Relaxed surfaces of Se3SbAs (P3m1)

Miller indices refer to the conventional cell with roughly a = 3.9 Å, c = 9.7 Å. A slab's termination, or an adsorbate's site, needn't be the most stable one. Unless it was free, the lattice is the bulk crystal's, which may come from another functional.

A (0001) slab (2 As, 2 Sb and 6 Se atoms), relaxed in r2SCAN+rVV10 with the first 4 atoms held:
10
Lattice="3.8915 0 0 -1.9458 3.3702 0 0 0 30.6252" pbc="T T F"
Sb 0 2.247 12.177
Se 1.946 1.123 13.793
Se 0 2.247 16.833
As 1.946 1.123 18.226
Se 0 2.247 7.156
As 1.946 1.123 8.542
Se 0 0 10.271
Se 0 0 19.949
Sb 0 2.247 21.861
Se 1.946 1.123 23.475

A (11-20) slab (6 As, 6 Sb and 18 Se atoms), relaxed in r2SCAN+rVV10 with the first 10 atoms held:
30
Lattice="6.7403 0 0 0 9.6927 0 0 0 24.0088" pbc="T T F"
Se 3.37 0 11.032
Sb 5.617 1.928 11.032
Se 1.123 3.544 11.032
Se 5.617 6.584 11.032
As 1.123 7.978 11.032
Se 0 0 12.977
Sb 2.247 1.928 12.977
Se 4.494 3.544 12.977
Se 2.247 6.584 12.977
As 4.494 7.978 12.977
Se 1.232 3.27 6.941
Sb 5.789 1.889 6.955
Se 3.25 9.642 7.033
Se 5.336 6.547 7.169
As 0.588 7.803 7.209
As 4.082 8.087 8.718
Se 6.564 9.679 8.721
Sb 2.331 1.796 8.824
Se 4.588 3.36 8.787
Se 1.945 6.607 8.909
Se 5.315 6.607 15.1
Sb 5.702 1.796 15.185
Se 1.218 3.36 15.222
As 0.712 8.087 15.291
Se 3.193 9.679 15.288
Se 1.966 6.547 16.84
As 3.958 7.803 16.799
Se 6.62 9.642 16.975
Sb 2.419 1.889 17.054
Se 4.602 3.27 17.068

A (01-13) slab (6 As, 6 Sb and 18 Se atoms), relaxed in r2SCAN+rVV10 with the first 10 atoms held:
30
Lattice="3.8915 0 0 -1.9458 14.0061 0 0 0 27.6338" pbc="T T F"
Se 0 8.94 11.805
Sb 1.946 7.011 12.193
Se 0 4.866 12.808
As 1.946 2.868 13.269
Se 0 1.092 13.497
Se 1.946 11.373 14.137
Sb 0 9.444 14.525
Se 1.946 7.298 15.14
As 0 5.3 15.601
Se 1.946 3.525 15.829
Se 0 4.046 7.191
Sb 1.946 1.994 7.604
Se 0 0.012 8.151
As 0 11.786 8.871
Se 1.945 10.251 9.154
Se 1.946 6.64 9.42
Sb 0 4.728 9.713
Se 1.946 2.468 10.211
As 0 0.432 10.7
Se 0 12.712 11.161
Se 0 13.814 16.81
Sb 1.946 11.867 17.128
Se 0 9.598 17.614
As 1.946 7.49 18.056
Se -0.001 5.757 18.204
Se 0.001 2.276 19.003
Sb 1.946 0.559 19.365
Se 1.946 11.951 19.868
As 0 10.021 20.022
Se 1.946 8.142 20.412

A (01-12) slab (6 As, 6 Sb and 18 Se atoms), relaxed in r2SCAN+rVV10 with the first 10 atoms held:
30
Lattice="3.8915 0 0 0 11.8059 0 0 0 28.3501" pbc="T T F"
Sb 0 4.149 12.674
Se 1.946 6.116 12.674
Se 1.946 9.895 12.783
Se 1.946 1.924 12.853
As 0 11.681 12.909
Sb 1.946 6.073 15.441
Se 0 8.04 15.441
Se 0 0.013 15.55
Se 0 3.848 15.619
As 1.946 1.799 15.676
Sb 0 0.107 7.167
Se 1.946 2.179 7.204
Se 1.946 9.847 7.311
Se 1.946 5.93 7.502
As 0 7.493 7.536
Se 0 0.008 9.82
Sb 1.946 2.322 9.833
Se 0 4.245 9.904
As 1.946 9.748 9.863
Se 0 7.948 9.959
Se 1.946 1.709 18.321
As 0 3.434 18.513
Se 1.946 5.604 18.493
Sb 0 7.903 18.47
Se 1.946 9.877 18.555
As 1.946 5.549 20.94
Se 0 3.637 20.95
Se 0 0.065 21.195
Se 0 7.462 21.17
Sb 1.946 10.115 21.205
